Relaxed surfaces of AgNb2Se4 (Cmce)

Miller indices refer to the conventional cell with roughly a = 7.0 Å, b = 12.2 Å, c = 14.8 Å. A slab's termination, or an adsorbate's site, needn't be the most stable one. Unless it was free, the lattice is the bulk crystal's, which may come from another functional.

A (001) slab (8 Ag, 16 Nb and 32 Se atoms), relaxed in r2SCAN:
56
Lattice="7.0231 0 0 0 12.1961 0 0 0 29.05" pbc="T T F"
Ag 3.512 2.037 7.625
Ag 0 8.135 7.625
Se 0 4.048 9.07
Se 3.512 10.146 9.07
Se 1.684 0.985 9.17
Se 5.339 0.985 9.17
Se 3.512 4.143 9.17
Se 1.827 7.083 9.17
Se 5.196 7.083 9.17
Se 0 10.241 9.17
Nb 3.512 2.024 10.788
Nb 0 2.143 10.829
Nb 1.645 5.028 10.794
Nb 5.378 5.028 10.794
Nb 0 8.122 10.788
Nb 3.512 8.241 10.829
Nb 1.867 11.127 10.794
Nb 5.157 11.127 10.794
Se 1.793 0.986 12.417
Se 5.23 0.986 12.417
Se 3.512 4.081 12.376
Se 1.718 7.084 12.417
Se 5.305 7.084 12.417
Se 0 10.179 12.376
Se 0 4.122 12.559
Se 3.512 10.22 12.559
Ag 0 1.922 14.163
Ag 3.512 8.02 14.163
Ag 3.512 4.176 14.887
Ag 0 10.274 14.887
Se 3.512 1.976 16.491
Se 0 8.074 16.491
Se 1.718 5.112 16.633
Se 5.305 5.112 16.633
Se 1.793 11.21 16.633
Se 5.23 11.21 16.633
Se 0 2.017 16.674
Se 3.512 8.115 16.674
Nb 3.512 3.955 18.221
Nb 0 10.053 18.221
Nb 1.867 1.07 18.256
Nb 5.157 1.07 18.256
Nb 0 4.074 18.262
Nb 1.645 7.168 18.256
Nb 5.378 7.168 18.256
Nb 3.512 10.172 18.262
Se 0 1.956 19.88
Se 1.827 5.113 19.88
Se 5.196 5.113 19.88
Se 3.512 8.054 19.88
Se 1.684 11.211 19.88
Se 5.339 11.211 19.88
Se 3.512 2.05 19.98
Se 0 8.148 19.98
Ag 0 4.061 21.425
Ag 3.512 10.159 21.425
